Relaxed point defects in Hg3BeTe4 (P-43m)

Each is one defect in a periodic cell, named by the atoms that it adds and removes. Nearby atoms may have rearranged, and its site needn't be the most stable one. Unless it was free, the lattice is the bulk crystal's, which may come from another functional.

One Te vacancy (Be8Hg24Te31), relaxed in r2SCAN+rVV10:
63
Lattice="12.5902 0 0 0 12.5902 0 0 0 12.5902" pbc="T T T"
Be 0.027 6.238 0.027
Be 6.327 6.268 0.043
Hg 9.458 9.355 0.01
Be 6.224 12.49 0.035
Hg 9.428 3.054 0.055
Hg 3.363 9.42 0.198
Te 7.616 1.433 1.42
Te 11.214 4.756 1.448
Te 1.426 7.726 1.426
Te 7.671 7.767 1.481
Te 11.2 11.053 1.463
Te 4.994 4.853 1.591
Te 4.658 11.412 1.58
Hg 2.122 1.53 2.122
Hg 9.326 12.503 2.991
Hg 3.14 6.336 3.139
Hg 9.422 6.266 3.084
Hg 6.134 9.608 3.117
Hg 6.27 2.993 3.442
Hg 12.544 3.28 3.426
Hg 0.198 9.42 3.363
Te 4.735 1.113 4.734
Te 1.581 11.412 4.658
Te 11.138 1.304 4.77
Te 11.192 7.641 4.848
Te 7.771 4.847 4.905
Te 4.872 7.75 4.871
Te 7.755 11.131 4.89
Te 1.592 4.853 4.993
Hg 3.117 9.608 6.134
Be 0.035 12.49 6.224
Be 6.285 0.008 6.285
Hg 3.442 2.993 6.269
Hg 9.54 3.089 6.279
Be 0.044 6.268 6.326
Be 6.306 6.293 6.305
Hg 9.498 9.388 6.263
Te 1.42 1.433 7.616
Te 7.706 1.458 7.706
Te 7.725 7.73 7.724
Te 1.481 7.767 7.671
Te 11.194 11.108 7.717
Te 4.906 4.847 7.77
Te 11.207 4.826 7.752
Te 4.89 11.131 7.754
Hg 2.992 12.503 9.325
Hg 9.349 12.493 9.348
Hg 0.056 3.054 9.427
Hg 9.396 6.235 9.396
Hg 3.085 6.266 9.422
Hg 6.28 3.089 9.539
Hg 0.011 9.355 9.457
Hg 6.264 9.388 9.498
Te 4.77 1.304 11.137
Te 11.107 1.367 11.106
Te 1.448 4.756 11.214
Te 7.752 4.826 11.206
Te 4.848 7.641 11.191
Te 11.159 7.619 11.158
Te 1.464 11.053 11.199
Te 7.718 11.108 11.193
Be 12.194 12.15 12.193
Hg 3.427 3.28 12.543

One interstitial Ag atom (AgBe6Hg18Te24), relaxed in r2SCAN+rVV10 with the lattice free:
49
Lattice="-6.3173 -6.3172 0.0121 -6.3324 6.3324 0 18.9927 -0.0046 -18.9903" pbc="T T T"
Te 14.163 1.495 -17.653
Te 11.274 -1.394 -17.57
Te 7.797 1.461 -17.6
Te 11.24 4.903 -17.612
Hg 12.698 -3.165 -15.893
Hg 9.503 0.03 -15.893
Hg 15.768 0.032 -15.93
Hg 12.7 3.1 -15.93
Ag 4.806 -1.53 -14.16
Te 7.82 -1.401 -14.091
Te 11.242 1.411 -14.117
Te 4.935 1.484 -14.091
Te 7.748 4.906 -14.117
Be 0.016 0.012 -12.648
Be 6.382 0.046 -12.615
Hg 3.143 3.139 -12.622
Hg 9.401 3.065 -12.637
Te 4.898 4.894 -11.253
Te 4.921 -1.415 -11.181
Te 1.43 1.427 -11.214
Te 7.767 1.431 -11.136
Hg -0.023 -3.104 -9.453
Hg -3.1 -0.027 -9.453
Hg 3.151 0.022 -9.462
Hg 0.026 3.147 -9.462
Te 4.902 1.441 -7.767
Te 1.445 4.898 -7.767
Te 1.447 -1.42 -7.742
Te -1.416 1.443 -7.742
Be 0.026 -6.31 -6.336
Hg -3.144 -3.148 -6.324
Be 0.022 0.019 -6.318
Hg -3.15 3.179 -6.324
Te -1.415 -1.419 -4.902
Te 1.453 1.45 -4.903
Te -4.878 1.451 -4.909
Te -1.418 4.911 -4.917
Hg 0.01 -3.16 -3.197
Hg -3.157 0.006 -3.197
Hg 3.178 0.002 -3.202
Hg 0.005 3.175 -3.202
Te -4.884 -1.407 -1.456
Te -7.736 1.444 -1.456
Te -1.411 1.435 -1.472
Te -4.894 4.918 -1.472
Hg -3.147 -3.15 -0.086
Hg -9.389 -3.061 -0.112
Be -6.293 -6.297 -0.023
Be -6.304 0.025 -0.024

One interstitial H atom (Be8HHg24Te32), relaxed in r2SCAN+rVV10 with the lattice free:
65
Lattice="12.5735 0.0234 0.0234 0.0236 12.6711 0.0256 12.6206 12.72 12.72" pbc="T T T"
Be 0.042 6.357 0.016
Be 6.338 6.357 0.028
Te 1.621 1.258 1.242
Te 7.698 1.46 1.444
Te 11.146 4.927 1.425
Te 1.444 7.796 1.448
Te 11.191 11.248 1.443
Te 4.918 4.936 1.473
Te 7.741 7.807 1.466
Te 4.891 11.236 1.453
H 13.09 2.19 2.174
Hg 3.216 6.444 3.146
Hg 9.466 12.691 3.141
Hg 6.359 3.226 3.21
Hg 9.464 6.408 3.192
Hg 12.587 9.546 3.212
Hg 6.352 9.556 3.217
Hg 15.86 12.608 3.352
Hg 12.281 3.629 3.613
Te 7.774 4.945 4.929
Te 4.915 7.817 4.927
Te 11.196 7.806 4.94
Te 7.788 11.285 4.926
Te 11.169 14.112 4.937
Te 4.942 14.161 4.946
Te 14.159 5.052 5.036
Te 14.026 11.259 4.956
Be 6.334 6.374 6.358
Be 12.649 6.428 6.411
Hg 9.473 9.534 6.367
Hg 15.779 9.56 6.402
Be 6.361 12.716 6.367
Be 12.639 12.727 6.39
Hg 9.487 15.879 6.417
Hg 15.813 15.857 6.477
Te 7.754 7.813 7.797
Te 14.051 7.854 7.838
Te 11.181 11.29 7.789
Te 17.504 11.297 7.809
Te 7.764 14.153 7.817
Te 14.041 14.158 7.829
Te 11.219 17.627 7.815
Te 17.512 17.637 7.85
Hg 12.559 9.548 9.532
Hg 9.472 12.711 9.538
Hg 15.782 12.719 9.528
Hg 9.497 19.054 9.543
Hg 18.916 9.574 9.558
Hg 12.611 15.899 9.555
Hg 18.949 15.928 9.589
Hg 15.803 19.089 9.57
Te 14.074 11.238 11.222
Te 20.331 11.307 11.291
Te 11.215 14.13 11.258
Te 17.488 14.163 11.269
Te 14.05 17.643 11.268
Te 20.385 17.637 11.318
Te 17.528 20.496 11.306
Te 23.778 20.499 11.323
Be 12.632 12.639 12.623
Hg 15.883 16.039 12.617
Be 18.903 12.743 12.727
Hg 22.063 15.852 12.724
Hg 15.806 22.215 12.728
Hg 22.069 22.248 12.744

One interstitial N atom (Be8Hg24NTe32, net moment 1 μB), relaxed in r2SCAN+rVV10 with the lattice free:
65
Lattice="-12.6169 0.0582 0.0248 -0.0252 0.0288 12.6031 12.5333 12.5961 12.607" pbc="T T T"
Hg -9.522 0.07 3.191
Te -4.476 4.471 4.565
Te -1.252 1.24 4.731
Te -7.777 1.534 4.872
Te 1.355 4.882 4.928
N -5.238 5.309 6.143
Hg -2.881 2.832 6.249
Be -6.334 0.095 6.313
Be -0.113 6.317 6.317
Hg -9.505 3.19 6.365
Be -6.351 6.349 6.459
Te -4.918 1.558 7.722
Te -1.603 4.903 7.699
Te 1.357 1.455 7.751
Te 4.678 4.931 7.811
Hg -3.244 0.078 9.417
Hg -6.354 3.339 9.413
Hg -0.109 3.265 9.403
Hg -3.344 6.357 9.41
Hg -9.541 0.096 9.488
Hg 2.951 6.353 9.512
Te -7.709 1.483 11.127
Te -1.456 1.456 11.133
Te -1.494 7.706 11.128
Te 4.792 7.776 11.139
Te -4.941 4.937 11.245
Te 1.351 4.85 11.223
Te 1.355 11.201 11.23
Te 7.707 11.21 11.245
Be -6.332 0.059 12.615
Hg -9.445 3.141 12.55
Hg -3.181 3.138 12.563
Be -0.069 6.32 12.607
Be 6.208 6.337 12.59
Hg -3.179 9.404 12.566
Hg 3.098 9.434 12.63
Te -4.937 1.495 14.038
Te 1.393 1.465 14.009
Te -1.504 4.905 14.013
Te 4.692 4.972 13.997
Te 7.572 7.829 14.029
Te 4.743 11.245 14.045
Te 11.067 11.153 13.998
Te 1.293 7.803 14.053
Hg -6.536 3.244 15.602
Hg -3.189 6.53 15.591
Hg 0 3.244 15.713
Hg 9.315 12.557 15.712
Hg 2.973 6.406 15.801
Hg -0.112 9.568 15.795
Hg 6.143 9.589 15.81
Te 4.845 7.706 17.449
Te -1.563 7.809 17.484
Te 1.426 11.135 17.541
Te 7.642 11.23 17.532
Hg 3.168 9.362 18.921
Be -0.013 12.569 18.936
Hg 9.365 9.451 18.951
Te 1.273 7.815 20.346
Te 11.064 11.209 20.345
Te 4.717 11.28 20.33
Te 7.573 7.916 20.441
Hg -0.128 9.569 22.093
Hg 6.172 9.681 22.117
Be 12.494 12.619 25.197

One interstitial Ni atom (Be8Hg24NiTe32), relaxed in r2SCAN+rVV10 with the lattice free:
65
Lattice="12.5909 0.0235 0.0197 0.0235 12.5909 0.0197 12.634 12.634 12.6729" pbc="T T T"
Hg 9.47 3.186 0.039
Be 6.296 6.294 0.042
Hg 3.188 9.468 0.039
Be 12.591 6.303 0.058
Be 6.305 12.589 0.058
Te 1.432 1.43 1.194
Te 1.446 7.72 1.448
Te 7.755 7.753 1.412
Te 11.135 4.918 1.505
Te 4.92 11.133 1.505
Te 11.173 11.171 1.486
Te 7.746 14.035 1.467
Te 4.91 4.908 1.553
Hg 12.666 3.247 3.077
Hg 3.249 12.663 3.077
Hg 9.378 6.355 3.224
Hg 6.357 9.376 3.224
Hg 12.57 9.402 3.197
Hg 9.404 12.568 3.197
Hg 15.699 6.341 3.255
Hg 6.344 15.697 3.255
Ni 13.466 13.464 3.597
Te 11.148 7.73 4.947
Te 7.733 11.146 4.947
Te 13.874 11.264 4.914
Te 11.266 13.872 4.914
Te 17.46 7.752 4.957
Te 17.496 14.028 4.985
Te 7.754 17.458 4.957
Te 14.03 17.493 4.985
Hg 15.84 9.694 6.236
Hg 9.696 15.838 6.236
Hg 9.5 9.497 6.393
Be 18.958 12.649 6.414
Hg 15.763 15.761 6.363
Be 18.907 18.904 6.425
Be 12.652 18.956 6.414
Be 12.526 12.524 6.538
Te 14.106 7.854 7.688
Te 7.856 14.104 7.688
Te 14.032 14.03 7.814
Te 17.475 17.472 7.841
Te 20.353 20.35 7.812
Te 17.514 11.254 7.855
Te 11.257 17.511 7.855
Te 11.129 11.127 7.965
Hg 18.963 15.717 9.481
Hg 22.015 18.895 9.549
Hg 15.719 18.96 9.481
Hg 18.897 22.013 9.549
Hg 15.719 12.635 9.573
Hg 21.936 12.672 9.562
Hg 12.638 15.717 9.573
Hg 12.675 21.934 9.562
Te 17.505 14.051 11.248
Te 14.054 17.503 11.248
Te 23.727 14.046 11.256
Te 20.321 17.464 11.275
Te 17.467 20.319 11.275
Te 23.773 20.305 11.282
Te 14.048 23.725 11.256
Te 20.308 23.771 11.282
Hg 15.941 15.939 12.622
Hg 22.138 22.136 12.668
Be 25.189 25.187 12.665

One interstitial S atom (Be8Hg24STe32), relaxed in r2SCAN+rVV10 with the lattice free:
65
Lattice="12.6261 -0.0526 0.0536 -0.0527 12.6273 -0.0529 12.6269 12.5219 12.6354" pbc="T T T"
Hg 3.178 3.015 0.086
Hg 9.576 9.414 0.083
Be 12.597 12.57 0.078
Te 7.58 1.495 1.276
Te 11.099 5.013 1.28
Te 4.85 4.875 1.412
Te 7.716 7.742 1.413
Te 1.39 7.76 1.368
Te 4.834 11.205 1.372
Te 11.161 11.172 1.561
Te 13.992 14.005 1.564
Hg 9.063 12.544 2.896
Hg 12.67 3.472 2.958
Hg 6.307 9.542 3.105
Hg 6.296 3.218 3.169
Hg 15.676 6.232 3.156
Hg 9.371 6.294 3.169
Hg 12.686 9.456 3.236
Hg 15.704 12.477 3.24
Te 10.514 14.649 4.25
S 12.207 12.942 4.527
Te 4.977 7.615 4.742
Te 4.941 13.961 4.797
Te 11.257 7.597 4.851
Te 7.806 11.096 4.912
Te 7.753 17.412 4.889
Te 14.072 17.363 4.914
Te 14.331 10.83 5.028
Be 6.35 6.244 6.251
Hg 9.617 9.331 6.309
Be 12.787 12.382 6.32
Be 6.336 12.545 6.282
Hg 15.842 15.556 6.311
Be 12.623 18.832 6.283
Hg 16.069 9.098 6.485
Hg 9.422 15.745 6.609
Te 7.757 7.706 7.692
Te 17.464 17.413 7.697
Te 11.207 11.127 7.758
Te 17.53 11.091 7.821
Te 14.04 13.964 7.754
Te 11.222 17.45 7.818
Te 14.024 20.264 7.768
Te 20.345 13.892 7.872
Hg 19.009 9.387 9.516
Hg 12.652 9.486 9.481
Hg 15.675 12.512 9.476
Hg 12.674 15.698 9.531
Hg 18.867 15.74 9.465
Hg 15.723 18.782 9.465
Hg 21.995 18.872 9.462
Hg 22.093 12.435 9.584
Te 17.462 13.929 11.12
Te 17.52 20.219 11.129
Te 11.182 20.327 11.067
Te 11.248 13.917 11.213
Te 20.366 17.373 11.195
Te 14.106 17.364 11.255
Te 20.373 23.633 11.255
Te 14.05 23.69 11.254
Be 18.88 12.502 12.537
Be 12.613 18.913 12.484
Hg 22.132 15.613 12.592
Be 18.928 18.813 12.606
Hg 15.84 21.906 12.607

One interstitial C atom (Be8CHg24Te32, net moment 0.8 μB), relaxed in r2SCAN+rVV10 with the lattice free:
65
Lattice="-0.0004 12.5421 0.0246 0.0002 0.0246 12.5421 12.8531 12.5666 12.567" pbc="T T T"
Hg 3.002 6.118 2.992
Hg 0.046 9.459 3.096
Te 1.307 4.797 4.8
Te 1.452 11.202 4.813
Te 4.533 7.592 4.963
Hg 3.002 2.971 6.099
C 5.475 6.277 6.279
Be 0.004 12.549 6.29
Be 6.394 12.548 6.29
Hg 3.002 9.563 6.437
Te 4.502 4.972 7.583
Te 4.964 11.111 7.717
Te 7.832 14.019 7.691
Te 1.307 7.755 7.758
Te 1.453 13.893 7.769
Hg 6.381 15.966 9.156
Hg 6.454 9.315 9.293
Hg 0.05 3.116 9.439
Hg 3.284 12.553 9.515
Hg 9.525 12.622 9.49
Hg 3.002 6.456 9.584
Te 4.979 7.728 11.104
Te 1.459 11.148 11.15
Te 7.807 11.11 11.112
Te 11.375 13.978 11.144
Te 5.058 14.066 11.056
Te 7.832 17.431 11.103
Te 1.454 4.811 11.204
Te 11.38 20.307 11.267
Be 0.005 6.29 12.548
Be 6.395 6.29 12.549
Hg 3.283 9.504 12.548
Hg 9.525 15.632 12.5
Hg 9.527 9.475 12.613
Be 6.403 12.565 12.557
Be 12.841 12.561 12.561
Hg 3.284 15.607 12.569
Te 1.452 7.767 13.895
Te 11.368 17.361 13.871
Te 7.84 7.681 14.02
Te 11.361 11.152 13.97
Te 1.459 13.972 13.973
Te 7.807 14.01 14.012
Te 4.964 17.405 14.011
Te 5.049 11.069 14.053
Hg 9.527 12.509 15.647
Hg 3.283 12.574 15.618
Hg 12.723 15.637 15.621
Hg 9.818 18.896 15.583
Hg 6.454 15.829 15.807
Hg 6.405 9.189 15.933
Te 7.84 11.102 17.441
Te 11.38 13.88 17.358
Te 4.979 14.018 17.394
Te 8.235 17.346 17.352
Te 11.455 20.307 17.382
Be 7.14 18.845 18.844
Be 12.811 18.841 18.847
Hg 9.818 22.105 18.793
Hg 9.809 15.563 18.901
Te 11.369 11.276 20.303
Te 11.436 17.386 20.303
Te 8.235 20.337 20.342
Hg 9.809 18.788 22.125
Hg 12.723 22.068 22.052
